Relaxed surfaces of SrNaTaWO6 (P4mm)

Miller indices refer to the conventional cell with roughly a = 4.0 Å, c = 8.0 Å. A slab's termination, or an adsorbate's site, needn't be the most stable one. Unless it was free, the lattice is the bulk crystal's, which may come from another functional.

A (001) slab (2 Na, 12 O, 2 Sr, 2 Ta and 2 W atoms), relaxed in r2SCAN with the first 10 atoms held:
20
Lattice="3.9473 0 0 0 3.9473 0 0 0 29.4986" pbc="T T F"
O 1.974 0 11.661
O 0 1.974 11.661
Ta 1.974 1.974 11.775
O 1.974 1.974 13.698
Na 0 0 13.817
O 1.974 0 15.713
O 0 1.974 15.713
W 1.974 1.974 15.681
Sr 0 0 17.681
O 1.974 1.974 17.713
O 1.974 0 7.729
O 0 1.974 7.729
W 1.974 1.974 7.775
Sr 0 0 9.642
O 1.974 1.974 9.732
O 1.974 0 19.635
O 0 1.974 19.635
Ta 1.974 1.974 19.858
Na 0 0 21.654
O 1.974 1.974 21.69

A (100) slab (3 Na, 18 O, 3 Sr, 3 Ta and 3 W atoms), relaxed in r2SCAN with the first 10 atoms held:
30
Lattice="3.9473 0 0 0 7.9812 0 0 0 25.2682" pbc="T T F"
O 1.974 1.942 11.647
Na 0 4.099 11.647
O 1.974 5.995 11.647
Sr 0 7.962 11.647
O 1.974 0.013 13.621
O 0 1.942 13.621
Ta 1.974 2.057 13.621
O 1.974 3.979 13.621
O 0 5.995 13.621
W 1.974 5.963 13.621
O 1.974 1.671 7.734
O 1.974 6.22 7.783
Sr 0 7.956 7.854
Na 0 4.129 8.086
Ta 1.974 2.034 9.602
O 1.974 3.988 9.559
O 0 1.97 9.675
O 0 6.004 9.697
W 1.974 5.983 9.67
O 1.974 0.006 9.836
O 1.974 1.982 15.64
Na 0 4.033 15.638
O 1.974 5.97 15.565
Sr 0 7.906 15.665
Ta 1.974 1.962 17.519
O 0 5.904 17.514
W 1.974 5.881 17.452
O 1.974 7.935 17.515
O 1.974 3.92 17.648
O 0 1.902 17.669

A (101) slab (3 Na, 18 O, 3 Sr, 3 Ta and 3 W atoms), relaxed in r2SCAN with the first 10 atoms held:
30
Lattice="3.9473 0 0 0 8.9039 0 0 0 25.1281" pbc="T T F"
O 1.974 6.291 11.238
Na 0 1.924 11.28
O 1.974 3.624 12.121
O 0 8.02 12.093
Ta 1.974 8.122 12.144
O 1.974 0.942 12.996
Sr 0 5.387 12.993
O 0 2.749 13.89
W 1.974 2.72 13.876
O 1.974 7.145 13.862
O 1.974 8.138 7.817
Na 0 3.545 8.217
O 0 1.16 8.313
Ta 1.974 0.889 8.648
O 1.974 5.307 8.62
Sr 0 6.911 8.873
O 1.974 2.758 9.396
W 1.974 4.504 10.348
O 1.974 0.205 10.366
O 0 4.513 10.382
Na 0 8.684 14.521
O 1.974 4.548 14.608
O 0 6.236 15.599
O 1.974 2.058 15.777
Ta 1.974 6.146 15.872
Sr 0 3.456 16.691
O 0 0.629 16.833
W 1.974 0.492 16.856
O 1.974 4.853 17.177
O 1.974 7.602 17.223

A (201) slab (6 Na, 36 O, 6 Sr, 6 Ta and 6 W atoms), relaxed in r2SCAN with the first 25 atoms held:
60
Lattice="3.9473 0 0 0 16.4432 0 0 0 27.3507" pbc="T T F"
Na 0 3.031 11.532
O 1.974 11.137 11.503
O 1.974 4.872 11.987
O 0 13.093 11.987
W 1.974 13.062 11.979
Sr 0 6.782 12.459
O 1.974 15.035 12.467
O 0 0.464 12.93
O 1.974 8.686 12.93
Ta 1.974 0.575 12.958
O 1.974 2.441 13.419
Na 0 10.779 13.448
O 0 4.398 13.903
W 1.974 4.367 13.895
O 1.974 12.62 13.903
O 1.974 6.339 14.383
Sr 0 14.529 14.375
O 0 8.212 14.846
O 1.974 16.433 14.846
Ta 1.974 8.323 14.873
O 1.974 10.189 15.335
Na 0 2.084 15.364
O 1.974 3.924 15.819
O 0 12.146 15.819
W 1.974 12.115 15.811
Na 0 4.05 8.162
O 1.974 6.102 8.295
O 0 1.672 8.79
Sr 0 7.743 8.765
O 1.974 16.119 8.786
O 1.974 9.412 9.082
Ta 1.974 1.482 9.182
O 1.974 3.509 9.329
Na 0 11.587 9.967
O 0 5.381 10.103
W 1.974 5.368 10.058
O 1.974 13.46 10.122
Sr 0 15.095 10.079
O 1.974 7.255 10.724
O 1.974 1.265 11.01
O 0 9.186 11.024
Ta 1.974 9.274 10.983
O 1.974 14.073 16.194
Sr 0 5.83 16.359
O 0 15.943 16.718
O 1.974 7.673 16.752
Na 0 9.799 16.908
Ta 1.974 16.05 16.943
O 1.974 1.516 17.35
W 1.974 3.456 17.627
O 0 3.462 17.686
O 1.974 11.61 17.779
O 1.974 5.381 18.241
Sr 0 13.612 18.184
O 0 7.284 18.612
Ta 1.974 7.348 18.647
O 1.974 15.132 18.564
W 1.974 10.33 19.238
O 0 10.451 19.216
O 1.974 8.663 20.096
